Relaxed point defects in ScWSi (P-62m)

Each is one defect in a periodic cell, named by the atoms that it adds and removes. Nearby atoms may have rearranged, and its site needn't be the most stable one. Unless it was free, the lattice is the bulk crystal's, which may come from another functional.

One Sc vacancy (Sc17Si18W18), relaxed in LDA:
53
Lattice="6.8667 0 -7.0305 -3.4334 5.9468 -7.0305 3.4334 5.9468 7.0305" pbc="T T T"
Si 3.488 5.947 -12.296
Sc 0.659 5.947 -8.852
Si 3.499 5.947 -8.853
Sc 4.794 3.591 -8.797
Sc 4.794 8.303 -8.797
W 5.25 5.947 -7.067
W 5.973 1.514 -7.025
Si 3.428 2.017 -7.029
Si 6.854 3.945 -7.03
Si -0.006 3.953 -6.979
W 2.455 4.605 -7.005
W -1.568 5.947 -6.987
W 2.455 7.289 -7.005
Si -0.006 7.94 -6.979
Si 6.854 7.949 -7.03
Si 3.428 9.877 -7.029
W 5.973 10.379 -7.025
Sc 1.359 2.331 -5.287
Sc 4.792 3.583 -5.272
Si 3.573 5.947 -5.275
Sc 7.561 5.947 -5.266
Sc 4.792 8.31 -5.272
Sc 1.359 9.563 -5.287
Si -0.012 3.934 -3.574
W 2.444 4.584 -3.575
W -1.55 5.947 -3.57
W 2.444 7.309 -3.575
Si -0.012 7.96 -3.574
W 5.961 1.526 -3.524
Si 3.417 2.022 -3.546
Si 6.865 3.956 -3.498
W 5.248 5.947 -3.473
Si 6.865 7.938 -3.498
Si 3.417 9.871 -3.546
W 5.961 10.368 -3.524
Sc 1.367 2.367 -1.755
Sc 4.772 3.578 -1.761
Sc 4.772 8.315 -1.761
Sc 1.367 9.527 -1.755
Sc 0.669 5.947 -1.723
Si 3.453 5.947 -1.742
Sc 7.584 5.947 -1.746
W 2.532 4.421 -0.001
W 5.223 5.947 -0.009
W 2.532 7.472 -0.001
Si 3.441 5.947 1.744
Sc 7.574 5.947 1.747
Sc 1.329 2.384 1.758
Sc 1.329 9.509 1.758
W 2.556 4.447 3.529
W 5.215 5.947 3.502
W 2.556 7.447 3.529
Si 3.491 5.947 5.307

One W vacancy (Sc18Si18W17), relaxed in LDA:
53
Lattice="6.8667 0 -7.0305 -3.4334 5.9468 -7.0305 3.4334 5.9468 7.0305" pbc="T T T"
Si 3.601 5.947 -12.316
Sc 4.784 3.584 -8.785
Sc 0.671 5.947 -8.772
Si 3.428 5.947 -8.769
Sc 4.784 8.309 -8.785
W 5.981 1.409 -7.028
Si 3.441 1.995 -7.031
Si 6.838 3.928 -7.024
W 2.524 4.435 -7.018
W 5.192 5.947 -7.011
W 2.524 7.459 -7.018
Si 6.838 7.965 -7.024
Si 3.441 9.899 -7.031
W 5.981 10.485 -7.028
Sc 1.376 2.348 -5.261
Sc 4.786 3.591 -5.258
Sc 0.662 5.947 -5.272
Sc 7.558 5.947 -5.288
Sc 4.786 8.303 -5.258
Sc 1.376 9.545 -5.261
Si 3.418 5.947 -5.243
W 5.983 1.49 -3.522
Si 3.432 1.975 -3.491
Si -0.013 3.96 -3.518
Si 6.876 3.955 -3.53
W 2.53 4.415 -3.5
W 5.21 5.947 -3.508
W 2.53 7.478 -3.5
Si -0.013 7.934 -3.518
Si 6.876 7.939 -3.53
Si 3.432 9.919 -3.491
W 5.983 10.404 -3.522
W -1.635 5.947 -3.436
Sc 1.359 2.376 -1.765
Sc 4.817 3.603 -1.781
Sc 7.565 5.947 -1.782
Sc 4.817 8.291 -1.781
Sc 1.359 9.517 -1.765
Sc 0.698 5.947 -1.739
Si 3.433 5.947 -1.738
Si 3.527 2.093 -0.003
W 2.522 4.385 -0.014
W 5.245 5.947 -0.015
W 2.522 7.509 -0.014
Si 3.527 9.801 -0.003
Si 3.431 5.947 1.69
Sc 1.369 2.38 1.77
Sc 7.578 5.947 1.771
Sc 1.369 9.513 1.77
W 5.217 5.947 3.431
W 2.546 4.466 3.51
W 2.546 7.427 3.51
Si 3.588 5.947 5.286

One Si vacancy (Sc18Si17W18), relaxed in LDA:
53
Lattice="6.8667 0 -7.0305 -3.4334 5.9468 -7.0305 3.4334 5.9468 7.0305" pbc="T T T"
W 4.367 5.947 -11.355
Si 3.535 5.947 -8.869
Sc 4.828 3.573 -8.812
Sc 0.777 5.947 -8.801
Sc 4.828 8.32 -8.812
W 2.615 4.431 -7.072
W 2.615 7.463 -7.072
Si 3.515 1.983 -7.012
Si 0.039 3.992 -7.034
Si 6.849 3.998 -7.043
W -1.764 5.947 -6.95
W 5.187 5.947 -6.966
Si 0.039 7.902 -7.034
Si 6.849 7.896 -7.043
Si 3.515 9.91 -7.012
W 6.143 1.285 -6.776
W 6.143 10.609 -6.776
Sc 1.411 2.354 -5.306
Sc 0.707 5.947 -5.263
Si 3.401 5.947 -5.258
Sc 7.595 5.947 -5.276
Sc 1.411 9.539 -5.306
Sc 4.8 3.615 -5.238
Sc 4.8 8.279 -5.238
W 6.043 1.587 -3.56
W 6.043 10.307 -3.56
Si 3.41 2.004 -3.472
Si 0.076 3.885 -3.534
Si 6.895 4.014 -3.495
W 2.547 4.437 -3.486
W 5.184 5.947 -3.489
W 2.547 7.457 -3.486
Si 6.895 7.88 -3.495
Si 0.076 8.009 -3.534
Si 3.41 9.89 -3.472
Sc 0.662 5.947 -1.786
Sc 1.373 2.372 -1.723
Sc 4.832 3.608 -1.731
Si 3.434 5.947 -1.701
Sc 7.607 5.947 -1.716
Sc 4.832 8.286 -1.731
Sc 1.373 9.522 -1.723
W 2.547 4.407 -0.003
W 5.273 5.947 0.009
W 2.547 7.487 -0.003
Sc 1.454 2.513 1.745
Si 3.471 5.947 1.734
Sc 1.454 9.381 1.745
Sc 7.593 5.947 1.858
W 2.574 4.416 3.496
W 5.239 5.947 3.508
W 2.574 7.477 3.496
Si 3.453 5.947 5.217
